Relaxed structures: Si0.90625Ge0.09375/Si0.71875Ge0.28125 on Si(001)

Each layer is strained to the substrate's lattice, and an alloy is one quasirandom cell.

A superlattice of the two layers (Ge14Si82), relaxed in r2SCAN:
96
Lattice="7.682 0 0 0 7.682 0 0 0 32.9725" pbc="T T T"
Si 3.843 0.007 0.673
Si 7.679 0.006 0.672
Si 0.001 3.835 0.685
Si 3.839 3.833 0.676
Si 1.921 0.009 2.028
Si 5.761 0 2.04
Si 1.923 3.832 2.043
Si 5.759 3.84 2.042
Si 1.923 1.913 3.403
Si 5.759 1.92 3.405
Si 1.921 5.768 3.383
Si 5.76 5.761 3.405
Si 0.003 1.915 4.759
Si 3.838 1.914 4.769
Si 0.011 5.765 4.754
Si 3.83 5.766 4.757
Si 0.005 -0.001 6.126
Si 0.029 3.84 6.103
Si 3.811 3.845 6.112
Si 3.836 7.676 6.134
Si 1.917 0.003 7.502
Si 1.916 3.837 7.501
Ge 5.765 3.862 7.478
Si 5.765 7.661 7.481
Si 1.92 1.919 8.876
Ge 5.761 1.893 8.899
Si 1.897 5.762 8.853
Si 5.785 5.786 8.874
Si 0.005 5.768 10.244
Ge 3.837 5.766 10.25
Si 0.03 1.915 10.269
Si 3.81 1.917 10.274
Si 3.83 0.019 11.649
Si 0.004 3.846 11.608
Si 3.837 3.823 11.641
Si 0.01 7.678 11.626
Si 5.766 0.004 12.986
Si 1.91 3.846 12.988
Si 5.772 3.838 12.981
Si 1.915 7.678 13.006
Si 1.91 1.926 14.348
Si 5.766 5.76 14.345
Si 5.772 1.923 14.351
Si 1.916 5.756 14.363
Si 0.003 1.92 15.723
Si 3.838 1.944 15.69
Si 3.846 5.739 15.703
Si 7.677 5.763 15.726
Si 0.004 0.004 17.093
Ge 3.838 0.006 17.088
Si 3.843 3.836 17.076
Si 7.68 3.837 17.08
Si 1.92 3.84 18.436
Si 5.762 3.816 18.437
Si 1.897 0.001 18.486
Si 5.785 0.026 18.464
Si 1.917 1.939 19.823
Si 5.765 1.928 19.836
Si 1.916 5.743 19.82
Ge 5.766 5.757 19.833
Si 3.834 1.946 21.188
Si 0.008 1.95 21.194
Si 0.031 5.733 21.213
Si 3.81 5.736 21.198
Ge 0.043 0.004 22.584
Si 3.852 3.843 22.575
Si 7.672 3.838 22.583
Ge 3.799 7.68 22.575
Si 5.762 3.847 23.938
Ge 1.922 3.842 23.99
Si 1.926 7.681 24.04
Ge 5.758 7.677 23.989
Si 1.942 1.91 25.386
Ge 5.74 1.962 25.385
Ge 5.765 5.72 25.408
Si 1.918 5.772 25.409
Ge 0.032 1.926 26.801
Si 3.811 1.951 26.778
Si 3.815 5.732 26.783
Si 0.026 5.755 26.805
Ge 3.835 0.003 28.158
Si 3.821 3.839 28.168
Si 0.018 3.863 28.191
Si 0.007 7.66 28.182
Si 5.782 0.019 29.538
Si 5.757 3.823 29.511
Si 1.924 3.845 29.563
Si 1.901 7.677 29.567
Si 1.916 1.921 30.919
Si 5.766 1.927 30.901
Si 1.922 5.761 30.931
Ge 5.76 5.756 30.916
Si 3.845 1.92 32.27
Si 7.677 1.926 32.279
Si 0.02 5.756 32.305
Si 3.82 5.762 32.306
